Relaxed structures from a DFT study of interstitial F at the coincidence interface of RuAl(110) with N-terminated TiN(111)

They can include metastable forms and reference structures, such as a clean host or a free molecule. Learned potentials proposed many of the starting structures, and made any amorphous part.

A periodic cell (Al78FN84Ru78Ti63), relaxed in r2SCAN with the first 68 atoms held:
304
Lattice="-2.9827 8.4365 0 -17.8964 -4.2182 0 0.0428 -0.6317 20.9972" pbc="T T T"
Ti -6.276 -0.769 17.341
Ti -1.321 0.802 17.264
Ti -15.205 1.019 17.34
Ti -4.257 1.421 17.283
Ti -18.213 1.636 17.342
Ti -11.225 5.445 17.327
Ti -3.301 6.458 17.33
Ti -16.229 -4.036 17.393
Ti -11.24 -2.417 17.398
Ti -17.233 -1.185 17.447
Ti -9.238 -0.168 17.371
Ti -12.188 0.432 17.402
Ti -7.21 2.055 17.411
Ti -16.2 3.789 17.416
Ti -5.223 4.242 17.444
Ti -8.235 4.855 17.353
Ti -6.272 7.06 17.384
Ti -14.247 -1.791 17.511
Ti -10.185 2.658 17.452
Ti -13.209 3.204 17.458
Ti -2.273 3.633 17.485
N -17.883 -4.485 18.329
N -19.894 1.172 18.316
N -3.921 3.05 18.325
N -17.866 3.3 18.32
N -6.909 3.782 18.322
N -18.877 -1.853 18.401
N -2.942 0.342 18.428
N -14.887 2.618 18.404
N -9.933 4.431 18.433
N -4.916 5.973 18.383
N -15.898 -2.361 18.492
N -10.828 -0.698 18.526
N -16.986 0.495 18.493
N -5.899 0.877 18.505
N -8.864 1.602 18.53
N -11.845 2.06 18.506
N -12.892 4.904 18.521
N -12.853 -2.908 18.565
N -7.933 -1.406 18.616
N -13.88 -0.031 18.613
N -7.905 6.545 18.618
Ru -12.301 -0.96 19.931
Ru -15.267 -0.964 19.99
Ru -9.402 -0.799 20.03
Ru -6.415 -0.804 19.986
Al -1.974 1.276 20.005
Ru -18.279 -0.886 20.083
Ru -3.489 -0.833 20.1
Al -13.861 1.266 20.127
Ru -9.4 3.31 20.069
Ru -12.399 3.364 20.076
Al -10.833 5.459 20.068
Al -16.813 -3.007 20.161
Al -10.811 -3.02 20.215
Al -19.839 1.221 20.199
Al -16.813 1.253 20.227
Al -10.934 1.277 20.153
Al -7.927 1.266 20.227
Al -4.974 1.277 20.187
Ru -18.278 3.332 20.22
Ru -3.528 3.348 20.229
Ru -15.349 3.351 20.187
Ru -6.46 3.392 20.171
Al -7.901 5.463 20.235
Al -4.966 5.511 20.235
Ru -3.383 7.598 20.181
Al -13.825 -3.034 20.267
Ru -9.46 6.107 1.149
Ru -18.413 -2.343 1.159
Ru -15.412 -2.349 1.211
Ru -12.381 -2.325 1.222
Al -16.871 -0.242 1.236
Al -13.909 -0.249 1.236
Ru -15.364 1.847 1.174
Ru -12.411 1.842 1.152
Ru -9.444 1.844 1.201
Ru -18.373 1.879 1.2
Ru -6.459 1.875 1.214
Ru -3.46 1.907 1.174
Al -13.863 3.982 1.24
Al -10.917 3.975 1.199
Ru -12.382 6.121 1.178
Ru -6.48 6.108 1.242
Ru -3.483 6.096 1.203
Al -10.925 -0.235 1.251
Al -7.91 -0.23 1.269
Al -4.966 -0.218 1.266
Al -2.03 -0.225 1.252
Al -19.905 3.985 1.3
Al -16.864 3.986 1.312
Al -7.978 3.984 1.268
Al -4.995 4 1.337
Al -1.94 3.998 1.252
Al -16.917 -2.325 3.319
Al -13.9 -2.332 3.33
Al -10.893 -2.337 3.324
Ru -18.39 -0.214 3.32
Ru -15.401 -0.222 3.319
Ru -12.403 -0.226 3.319
Ru -9.417 -0.229 3.344
Ru -6.446 -0.221 3.343
Ru -3.48 -0.212 3.348
Ru -0.513 -0.208 3.346
Al -19.887 1.901 3.322
Al -16.882 1.893 3.316
Al -13.902 1.881 3.308
Al -10.918 1.879 3.304
Al -7.931 1.883 3.331
Al -4.951 1.895 3.329
Al -1.999 1.897 3.312
Ru -15.376 3.994 3.341
Ru -12.399 3.987 3.306
Ru -9.442 3.991 3.32
Al -10.911 6.1 3.317
Al -7.967 6.104 3.323
Al -4.968 6.109 3.335
Ru -18.387 4.011 3.356
Ru -6.47 3.994 3.365
Ru -3.468 4.001 3.352
Ru -18.426 -2.306 5.421
Ru -15.397 -2.295 5.428
Ru -12.388 -2.33 5.426
Ru -9.415 -2.331 5.428
Al -16.94 -0.2 5.41
Al -13.865 -0.21 5.408
Al -10.903 -0.216 5.431
Ru -18.404 1.923 5.423
Ru -15.406 1.899 5.438
Ru -12.397 1.901 5.39
Ru -9.405 1.897 5.411
Al -19.895 4.036 5.444
Al -13.884 4 5.447
Al -10.92 4.001 5.442
Al -2.011 4.026 5.437
Ru -9.432 6.112 5.438
Ru -6.462 6.123 5.433
Ru -3.483 6.135 5.446
Al -7.91 -0.213 5.457
Al -4.972 -0.209 5.461
Al -2.011 -0.198 5.457
Ru -6.436 1.901 5.461
Ru -3.494 1.911 5.464
Al -16.879 4.02 5.453
Al -7.943 4.008 5.451
Al -4.961 4.021 5.456
Al -16.96 -2.277 7.45
Al -10.874 1.885 7.431
Al -13.85 -2.313 7.494
Al -10.862 -2.331 7.522
Ru -15.407 -0.171 7.472
Ru -12.379 -0.22 7.546
Ru -9.392 -0.224 7.542
Ru -18.455 -0.149 7.532
Al -13.846 1.901 7.452
Al -7.9 1.903 7.522
Al -2.046 1.92 7.533
Al -19.904 1.963 7.532
Al -16.977 1.956 7.504
Al -10.907 6.107 7.518
Al -7.968 6.113 7.517
Al -4.957 6.147 7.531
Ru -6.423 -0.222 7.638
Ru -3.514 -0.231 7.598
Ru -0.53 -0.18 7.569
Al -4.973 1.917 7.585
Ru -15.371 4.003 7.603
Ru -12.403 3.992 7.585
Ru -9.413 4.009 7.57
Ru -6.435 4.046 7.585
Ru -18.394 4.066 7.563
Ru -3.498 4.062 7.623
Al -16.954 -4.264 9.537
Ru -15.485 -2.21 9.499
N -15.407 -0.112 9.46
Ru -15.329 1.949 9.505
Ru -12.404 -2.383 9.619
Ru -18.445 -2.219 9.606
Al -10.843 -0.277 9.553
Al -7.931 -0.221 9.564
Al -2.062 -0.151 9.552
Al -17.198 -0.061 9.594
Ru -9.368 1.848 9.625
Ru -12.255 1.902 9.55
Al -10.844 3.976 9.591
Al -7.902 3.977 9.57
Al -2.047 4.039 9.623
Al -16.967 4.051 9.635
Ru -9.353 -2.364 9.693
Al -13.616 -0.199 9.722
Al -5.01 -0.209 9.721
Ru -6.432 1.936 9.727
Ru -3.456 1.893 9.704
Ru -18.544 2.02 9.729
Al -4.92 3.989 9.654
Al -13.801 3.965 9.755
Ru -9.415 6.044 9.806
Ru -6.446 6.059 9.754
Ru -3.532 6.271 9.905
N -7.929 -1.332 11.169
N -19.794 1.002 11.2
N -7.913 6.604 11.195
N -2.953 0.302 11.257
N -3.99 3.154 11.289
N -17.806 3.3 11.312
N -6.978 3.601 11.27
N -9.933 4.331 11.285
N -5.022 5.877 11.27
N -2.96 8.095 11.26
N -10.908 -0.772 11.408
N -5.909 0.774 11.351
N -14.895 2.759 11.381
N -12.889 4.851 11.352
N -12.862 -2.988 11.463
N -15.83 -2.296 11.49
N -18.835 -1.651 11.453
F -16.863 0.315 11.532
N -8.922 1.416 11.466
N -11.912 2.136 11.479
N -13.823 -0.185 11.594
Ti -13.565 1.573 12.332
Ti -2.65 1.97 12.334
Ti -5.658 2.542 12.342
Ti -19.485 2.741 12.251
Ti -14.517 -3.453 12.393
Ti -17.498 -2.801 12.367
Ti -9.553 -1.869 12.418
Ti -7.603 0.345 12.448
Ti -10.606 0.957 12.358
Ti -8.626 3.146 12.382
Ti -3.669 4.76 12.409
Ti -6.607 5.373 12.42
Ti -4.589 7.61 12.376
Ti -12.481 -1.289 12.477
Ti -4.622 -0.249 12.468
Ti -16.479 2.277 12.494
Ti -11.57 3.769 12.501
Ti -14.502 4.376 12.501
Ti -9.558 5.971 12.457
Ti -15.375 -0.756 12.606
Ti -18.661 -0.104 12.603
N -1.315 0.821 13.642
N -18.194 1.634 13.65
N -5.284 4.227 13.636
N -3.286 6.446 13.603
N -6.275 7.032 13.637
N -16.214 -4.033 13.677
N -11.201 -2.395 13.74
N -17.194 -1.208 13.719
N -6.276 -0.798 13.684
N -9.242 -0.197 13.717
N -15.204 1.026 13.712
N -4.288 1.436 13.652
N -7.258 2.018 13.678
N -10.23 2.62 13.714
N -13.202 3.217 13.741
N -2.339 3.634 13.678
N -16.195 3.819 13.72
N -8.248 4.83 13.651
N -11.22 5.455 13.69
N -14.191 -1.833 13.77
N -12.202 0.41 13.765
Ti -17.871 -4.559 14.81
Ti -2.976 0.252 14.842
Ti -18.885 -1.738 14.897
Ti -7.9 -1.329 14.908
Ti -10.85 -0.733 14.934
Ti -16.866 0.47 14.925
Ti -5.947 0.874 14.887
Ti -19.86 1.119 14.882
Ti -8.904 1.495 14.927
Ti -11.884 2.089 14.942
Ti -14.848 2.674 14.938
Ti -3.934 3.108 14.858
Ti -17.876 3.268 14.884
Ti -6.93 3.707 14.868
Ti -9.895 4.324 14.906
Ti -12.871 4.934 14.949
Ti -4.988 5.926 14.869
Ti -7.943 6.527 14.891
Ti -12.9 -2.946 14.962
Ti -15.895 -2.333 14.971
Ti -13.853 -0.13 14.973
N -1.645 -0.856 16.046
N -14.532 -3.446 16.138
N -17.538 -2.864 16.071
N -4.617 -0.261 16.104
N -18.54 -0.07 16.112
N -7.588 0.368 16.146
N -2.64 1.967 16.062
N -16.539 2.156 16.111
N -5.609 2.576 16.082
N -19.538 2.79 16.064
N -8.579 3.182 16.115
N -11.552 3.761 16.141
N -3.631 4.775 16.063
N -6.596 5.394 16.081
N -9.565 5.997 16.112
N -9.563 -1.838 16.154
N -12.543 -1.265 16.192
N -15.541 -0.686 16.18
N -10.558 0.97 16.161
N -13.534 1.542 16.159
N -14.519 4.356 16.16

A periodic cell (Al78FN84Ru78Ti63), relaxed in r2SCAN with the first 68 atoms held:
304
Lattice="-2.9827 8.4365 0 -17.8964 -4.2182 0 0.0428 -0.6317 20.9972" pbc="T T T"
Ti -6.276 -0.769 17.341
Ti -1.321 0.802 17.264
Ti -15.205 1.019 17.34
Ti -4.257 1.421 17.283
Ti -18.213 1.636 17.342
Ti -11.225 5.445 17.327
Ti -3.301 6.458 17.33
Ti -16.229 -4.036 17.393
Ti -11.24 -2.417 17.398
Ti -17.233 -1.185 17.447
Ti -9.238 -0.168 17.371
Ti -12.188 0.432 17.402
Ti -7.21 2.055 17.411
Ti -16.2 3.789 17.416
Ti -5.223 4.242 17.444
Ti -8.235 4.855 17.353
Ti -6.272 7.06 17.384
Ti -14.247 -1.791 17.511
Ti -10.185 2.658 17.452
Ti -13.209 3.204 17.458
Ti -2.273 3.633 17.485
N -17.883 -4.485 18.329
N -19.894 1.172 18.316
N -3.921 3.05 18.325
N -17.866 3.3 18.32
N -6.909 3.782 18.322
N -18.877 -1.853 18.401
N -2.942 0.342 18.428
N -14.887 2.618 18.404
N -9.933 4.431 18.433
N -4.916 5.973 18.383
N -15.898 -2.361 18.492
N -10.828 -0.698 18.526
N -16.986 0.495 18.493
N -5.899 0.877 18.505
N -8.864 1.602 18.53
N -11.845 2.06 18.506
N -12.892 4.904 18.521
N -12.853 -2.908 18.565
N -7.933 -1.406 18.616
N -13.88 -0.031 18.613
N -7.905 6.545 18.618
Ru -12.301 -0.96 19.931
Ru -15.267 -0.964 19.99
Ru -9.402 -0.799 20.03
Ru -6.415 -0.804 19.986
Al -1.974 1.276 20.005
Ru -18.279 -0.886 20.083
Ru -3.489 -0.833 20.1
Al -13.861 1.266 20.127
Ru -9.4 3.31 20.069
Ru -12.399 3.364 20.076
Al -10.833 5.459 20.068
Al -16.813 -3.007 20.161
Al -10.811 -3.02 20.215
Al -19.839 1.221 20.199
Al -16.813 1.253 20.227
Al -10.934 1.277 20.153
Al -7.927 1.266 20.227
Al -4.974 1.277 20.187
Ru -18.278 3.332 20.22
Ru -3.528 3.348 20.229
Ru -15.349 3.351 20.187
Ru -6.46 3.392 20.171
Al -7.901 5.463 20.235
Al -4.966 5.511 20.235
Ru -3.383 7.598 20.181
Al -13.825 -3.034 20.267
Ru -12.407 1.839 1.149
Ru -18.411 -2.352 1.162
Ru -15.41 -2.353 1.212
Ru -12.378 -2.327 1.22
Al -13.902 -0.253 1.23
Al -16.874 -0.25 1.233
Ru -15.362 1.84 1.173
Ru -9.438 1.84 1.2
Ru -18.371 1.868 1.198
Ru -6.453 1.871 1.217
Ru -3.454 1.899 1.179
Al -13.858 3.978 1.235
Al -10.911 3.972 1.196
Ru -12.377 6.119 1.175
Ru -9.455 6.103 1.15
Ru -6.474 6.1 1.244
Ru -3.479 6.086 1.206
Al -10.92 -0.239 1.251
Al -7.903 -0.233 1.269
Al -4.96 -0.224 1.268
Al -2.025 -0.234 1.255
Al -19.904 3.976 1.298
Al -16.861 3.98 1.308
Al -7.969 3.979 1.269
Al -4.984 3.991 1.344
Al -1.936 3.988 1.258
Al -16.911 -2.343 3.32
Al -13.897 -2.344 3.327
Al -10.883 -2.346 3.318
Ru -18.38 -0.232 3.335
Ru -15.398 -0.234 3.31
Ru -12.397 -0.237 3.318
Ru -9.409 -0.235 3.343
Ru -6.435 -0.229 3.346
Al -19.875 1.884 3.321
Al -16.88 1.88 3.309
Al -13.891 1.871 3.299
Al -10.907 1.871 3.298
Al -7.923 1.876 3.336
Al -4.938 1.884 3.337
Al -1.985 1.88 3.322
Ru -18.382 3.996 3.348
Ru -15.368 3.985 3.327
Ru -12.386 3.981 3.296
Ru -9.432 3.984 3.319
Al -10.902 6.094 3.315
Al -7.957 6.094 3.325
Al -4.954 6.093 3.341
Ru -3.486 8.211 3.35
Ru -3.47 -0.226 3.352
Ru -6.456 3.983 3.372
Ru -3.45 3.984 3.366
Ru -18.405 -2.335 5.439
Ru -15.39 -2.319 5.421
Ru -12.377 -2.342 5.418
Ru -9.407 -2.334 5.423
Al -16.909 -0.221 5.43
Al -13.882 -0.221 5.4
Al -10.894 -0.224 5.432
Ru -18.391 1.887 5.424
Ru -15.394 1.895 5.41
Ru -12.382 1.889 5.376
Ru -9.4 1.888 5.415
Al -19.875 4.005 5.441
Al -16.878 4.001 5.418
Al -13.866 3.992 5.418
Al -10.909 3.996 5.433
Ru -9.42 6.105 5.437
Ru -6.445 6.102 5.435
Al -7.902 -0.219 5.461
Al -4.954 -0.223 5.467
Al -1.993 -0.227 5.459
Ru -6.421 1.887 5.465
Ru -3.468 1.89 5.477
Al -7.933 3.994 5.451
Al -4.937 3.998 5.47
Al -1.97 3.994 5.483
Ru -3.456 6.101 5.451
Ru -15.387 -0.28 7.44
Al -13.831 1.845 7.404
Al -10.885 1.876 7.442
Al -16.932 -2.348 7.472
Al -13.856 -2.34 7.483
Al -10.849 -2.331 7.518
Ru -12.391 -0.239 7.541
Ru -9.387 -0.226 7.548
Al -16.95 1.867 7.47
Al -7.891 1.891 7.521
Ru -18.353 3.999 7.533
Al -10.898 6.104 7.514
Al -7.955 6.098 7.516
Al -4.939 6.1 7.531
Ru -3.487 -0.257 7.606
Ru -0.505 -0.252 7.567
Ru -18.379 -0.199 7.638
Ru -6.405 -0.233 7.638
Al -19.854 1.894 7.552
Al -4.949 1.895 7.59
Al -2.006 1.882 7.554
Ru -15.365 3.973 7.558
Ru -12.393 3.992 7.555
Ru -9.406 3.998 7.564
Ru -6.421 4.024 7.587
Ru -3.453 4.025 7.642
Ru -15.476 -2.335 9.531
Ru -15.304 2.36 9.457
Al -19.882 4.054 9.514
Ru -18.4 -2.365 9.628
Ru -12.413 -2.419 9.59
Al -10.856 -0.274 9.56
Al -7.907 -0.205 9.566
Al -2.048 -0.199 9.575
Ru -9.369 1.839 9.623
Ru -12.296 1.907 9.555
Al -10.832 3.964 9.579
Al -7.898 3.96 9.565
Al -4.893 3.958 9.645
Ru -9.312 -2.321 9.704
Al -17.102 -0.253 9.725
Al -13.599 -0.29 9.697
Al -4.992 -0.226 9.728
F -15.332 0.229 9.691
Ru -6.422 1.924 9.723
Ru -3.434 1.858 9.718
Al -1.996 3.978 9.678
Al -17.009 4.124 9.682
Ru -18.395 2.005 9.793
Al -13.661 4.084 9.752
Ru -9.402 6.037 9.804
Ru -6.425 6.03 9.762
Ru -3.516 6.202 9.874
N -7.924 -1.323 11.171
N -0.013 -0.314 11.216
N -1.962 5.232 11.199
N -7.907 6.609 11.19
N -2.963 0.303 11.27
N -3.998 3.146 11.29
N -17.87 3.357 11.329
N -6.981 3.602 11.271
N -9.942 4.333 11.286
N -5.013 5.891 11.268
N -18.857 -1.641 11.425
N -10.907 -0.765 11.422
N -5.914 0.776 11.36
N -14.892 2.729 11.444
N -12.893 4.875 11.381
N -12.881 -2.984 11.477
N -15.861 -2.28 11.472
N -16.929 0.409 11.488
N -8.928 1.419 11.471
N -11.933 2.142 11.483
N -13.834 -0.172 11.556
Ti -10.616 0.965 12.348
Ti -2.642 1.997 12.342
Ti -16.553 2.143 12.289
Ti -5.662 2.544 12.346
Ti -19.531 2.757 12.269
Ti -14.539 -3.409 12.429
Ti -17.532 -2.807 12.377
Ti -9.569 -1.861 12.431
Ti -7.607 0.348 12.45
Ti -13.57 1.564 12.373
Ti -8.631 3.15 12.382
Ti -3.675 4.766 12.402
Ti -6.609 5.371 12.419
Ti -4.614 7.619 12.399
Ti -12.518 -1.279 12.46
Ti -15.525 -0.647 12.502
Ti -4.621 -0.241 12.471
Ti -11.582 3.775 12.5
Ti -14.548 4.374 12.527
Ti -9.564 5.973 12.457
Ti -18.546 -0.073 12.558
N -1.319 0.835 13.644
N -5.289 4.226 13.642
N -3.294 6.452 13.604
N -6.281 7.034 13.639
N -16.229 -4.016 13.674
N -11.219 -2.392 13.745
N -17.206 -1.205 13.731
N -6.281 -0.797 13.685
N -9.247 -0.192 13.721
N -15.212 1.032 13.734
N -4.294 1.439 13.66
N -18.215 1.658 13.662
N -7.264 2.021 13.682
N -10.238 2.623 13.715
N -2.332 3.646 13.673
N -16.21 3.825 13.734
N -8.252 4.832 13.65
N -11.226 5.459 13.693
N -14.214 -1.812 13.765
N -12.215 0.415 13.761
N -13.211 3.224 13.75
Ti -17.867 -4.55 14.817
Ti -2.975 0.258 14.842
Ti -18.896 -1.73 14.894
Ti -7.903 -1.327 14.912
Ti -10.862 -0.727 14.933
Ti -16.869 0.485 14.929
Ti -5.955 0.876 14.891
Ti -19.889 1.114 14.877
Ti -8.913 1.493 14.929
Ti -11.896 2.095 14.947
Ti -14.876 2.69 14.933
Ti -3.947 3.104 14.863
Ti -17.859 3.28 14.868
Ti -6.931 3.709 14.868
Ti -9.9 4.327 14.906
Ti -4.985 5.932 14.863
Ti -7.94 6.53 14.887
Ti -12.892 -2.912 14.987
Ti -15.897 -2.312 14.95
Ti -13.857 -0.149 14.962
Ti -12.875 4.931 14.951
N -1.648 -0.854 16.048
N -14.533 -3.441 16.131
N -17.538 -2.859 16.071
N -4.618 -0.26 16.105
N -18.546 -0.064 16.111
N -7.592 0.368 16.147
N -2.643 1.971 16.063
N -16.544 2.163 16.114
N -5.617 2.576 16.086
N -19.536 2.791 16.056
N -8.582 3.184 16.115
N -11.556 3.761 16.142
N -3.631 4.775 16.065
N -6.598 5.395 16.081
N -9.566 5.999 16.112
N -9.566 -1.834 16.154
N -12.55 -1.255 16.197
N -15.546 -0.68 16.177
N -10.563 0.973 16.162
N -13.545 1.544 16.152
N -14.527 4.358 16.158

A periodic cell (Al78FN84Ru78Ti63), relaxed in r2SCAN with the first 68 atoms held:
304
Lattice="-2.9827 8.4365 0 -17.8964 -4.2182 0 0.0428 -0.6317 20.9972" pbc="T T T"
Ti -6.276 -0.769 17.341
Ti -1.321 0.802 17.264
Ti -15.205 1.019 17.34
Ti -4.257 1.421 17.283
Ti -18.213 1.636 17.342
Ti -11.225 5.445 17.327
Ti -3.301 6.458 17.33
Ti -16.229 -4.036 17.393
Ti -11.24 -2.417 17.398
Ti -17.233 -1.185 17.447
Ti -9.238 -0.168 17.371
Ti -12.188 0.432 17.402
Ti -7.21 2.055 17.411
Ti -16.2 3.789 17.416
Ti -5.223 4.242 17.444
Ti -8.235 4.855 17.353
Ti -6.272 7.06 17.384
Ti -14.247 -1.791 17.511
Ti -10.185 2.658 17.452
Ti -13.209 3.204 17.458
Ti -2.273 3.633 17.485
N -17.883 -4.485 18.329
N -19.894 1.172 18.316
N -3.921 3.05 18.325
N -17.866 3.3 18.32
N -6.909 3.782 18.322
N -18.877 -1.853 18.401
N -2.942 0.342 18.428
N -14.887 2.618 18.404
N -9.933 4.431 18.433
N -4.916 5.973 18.383
N -15.898 -2.361 18.492
N -10.828 -0.698 18.526
N -16.986 0.495 18.493
N -5.899 0.877 18.505
N -8.864 1.602 18.53
N -11.845 2.06 18.506
N -12.892 4.904 18.521
N -12.853 -2.908 18.565
N -7.933 -1.406 18.616
N -13.88 -0.031 18.613
N -7.905 6.545 18.618
Ru -12.301 -0.96 19.931
Ru -15.267 -0.964 19.99
Ru -9.402 -0.799 20.03
Ru -6.415 -0.804 19.986
Al -1.974 1.276 20.005
Ru -18.279 -0.886 20.083
Ru -3.489 -0.833 20.1
Al -13.861 1.266 20.127
Ru -9.4 3.31 20.069
Ru -12.399 3.364 20.076
Al -10.833 5.459 20.068
Al -16.813 -3.007 20.161
Al -10.811 -3.02 20.215
Al -19.839 1.221 20.199
Al -16.813 1.253 20.227
Al -10.934 1.277 20.153
Al -7.927 1.266 20.227
Al -4.974 1.277 20.187
Ru -18.278 3.332 20.22
Ru -3.528 3.348 20.229
Ru -15.349 3.351 20.187
Ru -6.46 3.392 20.171
Al -7.901 5.463 20.235
Al -4.966 5.511 20.235
Ru -3.383 7.598 20.181
Al -13.825 -3.034 20.267
Ru -18.416 -2.362 1.161
Ru -15.413 -2.365 1.212
Ru -12.382 -2.34 1.222
Al -16.879 -0.259 1.236
Al -13.911 -0.264 1.231
Ru -15.366 1.829 1.175
Ru -12.413 1.83 1.153
Ru -9.446 1.831 1.203
Ru -18.374 1.861 1.2
Ru -6.458 1.861 1.215
Ru -3.457 1.889 1.178
Al -13.863 3.968 1.24
Al -10.917 3.962 1.201
Ru -12.382 6.109 1.178
Ru -9.459 6.092 1.15
Ru -6.478 6.089 1.243
Ru -3.48 6.077 1.208
Al -10.927 -0.248 1.25
Al -7.908 -0.243 1.268
Al -4.966 -0.234 1.267
Al -2.029 -0.244 1.254
Al -19.903 3.965 1.302
Al -16.865 3.968 1.312
Al -7.977 3.968 1.271
Al -4.989 3.981 1.343
Al -1.936 3.98 1.26
Al -16.928 -2.367 3.308
Al -13.902 -2.368 3.327
Al -10.895 -2.368 3.322
Ru -18.383 -0.254 3.341
Ru -15.41 -0.259 3.319
Ru -12.415 -0.258 3.316
Ru -9.418 -0.255 3.339
Ru -6.444 -0.25 3.344
Ru -3.477 -0.246 3.35
Al -10.931 1.848 3.318
Al -19.876 1.86 3.332
Al -16.888 1.859 3.31
Al -13.9 1.851 3.308
Al -7.931 1.856 3.332
Al -4.945 1.862 3.335
Al -1.99 1.86 3.323
Ru -15.376 3.964 3.34
Ru -12.401 3.952 3.31
Ru -9.446 3.96 3.324
Al -10.911 6.07 3.31
Al -7.966 6.073 3.324
Al -4.964 6.072 3.339
Ru -3.495 8.187 3.347
Ru -18.386 3.967 3.358
Ru -6.465 3.962 3.37
Ru -3.458 3.963 3.364
Ru -18.408 -2.367 5.441
Ru -15.42 -2.379 5.4
Ru -12.396 -2.371 5.42
Ru -9.412 -2.377 5.415
Al -13.927 -0.269 5.412
Al -10.904 -0.257 5.41
Ru -18.381 1.849 5.442
Ru -12.427 1.844 5.416
Ru -15.41 1.852 5.421
Ru -9.41 1.859 5.412
Al -19.894 3.956 5.443
Al -13.891 3.955 5.45
Al -10.934 3.952 5.449
Ru -9.434 6.069 5.435
Ru -6.457 6.072 5.435
Ru -3.474 6.068 5.447
Al -16.908 -0.263 5.457
Al -7.914 -0.253 5.457
Al -4.962 -0.255 5.462
Al -2.004 -0.256 5.457
Ru -6.433 1.856 5.461
Ru -3.478 1.859 5.474
Al -16.869 3.96 5.45
Al -7.945 3.964 5.452
Al -4.949 3.965 5.467
Al -1.984 3.964 5.472
Al -13.947 -2.367 7.433
Ru -12.411 -0.272 7.433
Al -10.872 1.833 7.437
Al -16.92 -2.372 7.473
Al -10.84 -2.372 7.495
Ru -9.414 -0.277 7.544
Al -16.913 1.847 7.533
Al -13.968 1.836 7.499
Al -7.903 1.848 7.516
Al -19.873 1.853 7.541
Ru -18.383 3.945 7.549
Al -10.905 6.054 7.508
Al -7.967 6.06 7.515
Al -4.955 6.063 7.53
Ru -15.409 -0.254 7.567
Ru -6.415 -0.273 7.623
Ru -3.497 -0.289 7.609
Ru -0.522 -0.287 7.562
Ru -18.418 -0.238 7.611
Al -2.017 1.846 7.553
Al -4.959 1.857 7.586
Ru -12.424 3.933 7.599
Ru -15.375 3.957 7.615
Ru -9.419 3.957 7.573
Ru -6.432 3.986 7.583
Ru -3.468 3.984 7.636
Ru -12.492 -2.58 9.481
Al -7.886 -0.277 9.549
Ru -12.325 1.959 9.504
Al -19.923 3.983 9.515
Ru -18.383 -2.395 9.611
Ru -15.474 -2.385 9.576
Al -16.949 -0.288 9.569
Al -2.049 -0.229 9.579
Ru -9.359 1.798 9.628
Al -16.978 3.942 9.616
Al -10.844 3.905 9.614
Al -7.898 3.931 9.559
Al -4.904 3.912 9.635
Ru -9.343 -2.443 9.667
Al -10.594 -0.363 9.708
Al -14.192 -0.263 9.717
F -12.382 -0.276 9.732
Al -4.999 -0.269 9.718
Ru -3.442 1.825 9.721
Ru -15.473 1.868 9.695
Ru -6.431 1.879 9.718
Al -1.979 3.913 9.675
Ru -18.481 1.922 9.806
Al -13.857 3.91 9.829
Ru -9.416 5.993 9.806
Ru -6.434 5.99 9.764
Ru -3.545 6.137 9.856
N -7.927 -1.346 11.179
N -0.01 -0.314 11.226
N -1.973 5.239 11.182
N -7.904 6.614 11.178
N -2.949 0.298 11.275
N -16.756 0.502 11.299
N -3.998 3.142 11.289
N -17.848 3.347 11.309
N -6.975 3.602 11.264
N -9.94 4.331 11.299
N -5.011 5.908 11.268
N -18.855 -1.623 11.382
N -5.912 0.774 11.367
N -14.878 2.857 11.392
N -12.897 4.878 11.382
N -12.838 -2.879 11.462
N -15.879 -2.302 11.488
N -10.872 -0.721 11.548
N -8.928 1.431 11.496
N -11.93 2.134 11.479
N -13.902 -0.165 11.571
Ti -13.589 1.598 12.314
Ti -2.635 2 12.339
Ti -16.52 2.185 12.345
Ti -5.653 2.547 12.347
Ti -19.496 2.789 12.299
Ti -14.516 -3.388 12.371
Ti -17.546 -2.802 12.377
Ti -9.552 -1.854 12.418
Ti -7.604 0.356 12.449
Ti -10.606 0.995 12.405
Ti -8.621 3.16 12.384
Ti -3.651 4.774 12.394
Ti -6.599 5.374 12.427
Ti -4.606 7.625 12.4
Ti -12.535 -1.227 12.523
Ti -15.555 -0.647 12.504
Ti -4.617 -0.239 12.465
Ti -18.548 -0.027 12.457
Ti -11.589 3.784 12.511
Ti -14.536 4.434 12.528
Ti -9.559 5.972 12.461
N -1.314 0.848 13.639
N -18.197 1.667 13.631
N -2.3 3.661 13.647
N -5.276 4.231 13.637
N -3.289 6.458 13.608
N -6.274 7.037 13.642
N -16.22 -4.008 13.666
N -17.214 -1.172 13.701
N -6.272 -0.794 13.688
N -9.232 -0.185 13.747
N -15.215 1.057 13.717
N -4.284 1.443 13.656
N -7.256 2.025 13.686
N -10.234 2.637 13.728
N -13.217 3.233 13.743
N -16.207 3.851 13.727
N -8.246 4.838 13.655
N -11.221 5.464 13.7
N -11.216 -2.373 13.769
N -14.212 -1.804 13.759
N -12.225 0.444 13.768
Ti -17.869 -4.539 14.818
Ti -2.969 0.264 14.841
Ti -15.885 -2.307 14.939
Ti -18.878 -1.707 14.867
Ti -7.898 -1.324 14.917
Ti -16.88 0.505 14.907
Ti -5.942 0.879 14.89
Ti -19.868 1.124 14.859
Ti -8.902 1.505 14.943
Ti -14.865 2.703 14.93
Ti -3.941 3.114 14.857
Ti -17.86 3.301 14.858
Ti -6.927 3.711 14.869
Ti -9.893 4.328 14.911
Ti -4.979 5.931 14.867
Ti -7.932 6.532 14.89
Ti -12.898 -2.903 14.986
Ti -10.853 -0.722 14.957
Ti -13.878 -0.126 14.963
Ti -11.907 2.099 14.95
Ti -12.875 4.944 14.96
N -1.642 -0.851 16.047
N -14.537 -3.432 16.131
N -17.541 -2.85 16.064
N -4.614 -0.257 16.105
N -18.542 -0.056 16.101
N -7.587 0.372 16.149
N -2.634 1.979 16.053
N -16.546 2.17 16.108
N -5.602 2.581 16.081
N -19.531 2.797 16.051
N -8.577 3.187 16.122
N -11.555 3.768 16.145
N -3.621 4.78 16.058
N -6.591 5.397 16.081
N -9.561 6.002 16.115
N -9.562 -1.831 16.162
N -12.557 -1.248 16.197
N -15.553 -0.674 16.172
N -10.56 0.982 16.166
N -13.549 1.553 16.155
N -14.53 4.364 16.16
